Relaxed surfaces of RhVGe (Pnma)

Miller indices refer to the conventional cell with roughly a = 6.3 Å, b = 3.8 Å, c = 7.2 Å. A slab's termination, or an adsorbate's site, needn't be the most stable one. Unless it was free, the lattice is the bulk crystal's, which may come from another functional.

A (210) slab (20 Ge, 20 Rh and 20 V atoms, net moment 0.4 μB), relaxed in r2SCAN:
60
Lattice="7.3079 0 0 0 9.9791 0 0 0 25.3649" pbc="T T F"
Ge 6.538 4.912 7.304
Ge 4.424 9.901 7.304
V 5.83 2.347 7.66
V 5.132 7.337 7.66
Rh 4.169 4.655 7.833
Rh 6.793 9.644 7.833
Rh 3.302 1.929 8.139
Rh 0.352 6.918 8.139
Ge 0.92 1.595 8.37
V 1.505 4.182 8.448
Ge 2.734 6.585 8.37
V 2.149 9.172 8.448
Ge 4.529 3.238 9.757
Ge 6.433 8.228 9.757
V 5.018 0.613 9.857
V 5.944 5.602 9.857
Rh 6.907 2.83 10.146
Rh 4.055 7.819 10.146
Rh 0.453 0.162 10.407
Rh 3.201 5.152 10.407
V 2.246 2.339 10.741
V 1.408 7.328 10.741
Ge 0.888 4.706 10.968
Ge 2.766 9.696 10.968
Ge 6.422 1.368 12.069
Ge 4.54 6.358 12.069
V 5.084 3.755 12.258
V 5.878 8.744 12.258
Rh 4.062 0.977 12.607
Rh 6.9 5.966 12.607
Rh 0.466 3.241 12.9
Rh 3.188 8.231 12.9
V 1.364 0.526 13.137
V 2.29 5.515 13.137
Ge 2.856 2.925 13.337
Ge 0.798 7.915 13.337
V 5.69 1.922 14.535
V 5.271 6.911 14.535
Ge 6.546 4.501 14.584
Ge 4.415 9.49 14.584
Rh 4.208 4.172 15.064
Rh 6.754 9.161 15.064
Rh 3.193 1.506 15.438
Rh 0.461 6.495 15.438
Ge 0.702 1.355 15.482
V 1.644 3.918 15.467
Ge 2.952 6.344 15.482
V 2.01 8.908 15.467
V 5.396 0.502 16.939
Rh 6.745 2.954 16.88
V 5.566 5.491 16.939
Rh 4.217 7.943 16.88
Ge 4.355 2.941 17.294
Ge 6.607 7.931 17.294
Rh 0.54 0.077 17.531
Rh 3.114 5.067 17.531
V 1.814 2.566 17.571
V 1.84 7.556 17.571
Ge 2.987 0.04 17.745
Ge 0.667 5.029 17.745

A (100) slab (8 Ge, 8 Rh and 8 V atoms), relaxed in r2SCAN:
24
Lattice="3.9787 0 0 0 7.3079 0 0 0 26.2393" pbc="T T F"
V 0.995 1.74 7.83
Ge 2.984 3.105 8.251
Ge 0.995 6.608 8.343
Rh 0.995 4.261 8.947
Rh 2.984 0.617 9.161
V 2.984 5.429 9.943
V 0.995 2.19 10.43
Rh 0.995 6.893 10.959
Ge 2.984 0.857 11.635
Ge 0.995 4.523 11.601
Rh 2.984 3.226 12.193
V 2.984 5.908 12.922
V 0.995 1.403 13.329
Rh 0.995 4.085 14.058
Ge 0.995 6.454 14.616
Ge 2.984 2.787 14.651
Rh 2.984 0.418 15.292
V 2.984 5.121 15.821
V 0.995 1.882 16.308
Rh 0.995 6.694 17.09
Rh 2.984 3.05 17.304
Ge 2.984 0.703 17.907
Ge 0.995 4.206 18
V 2.984 5.572 18.421
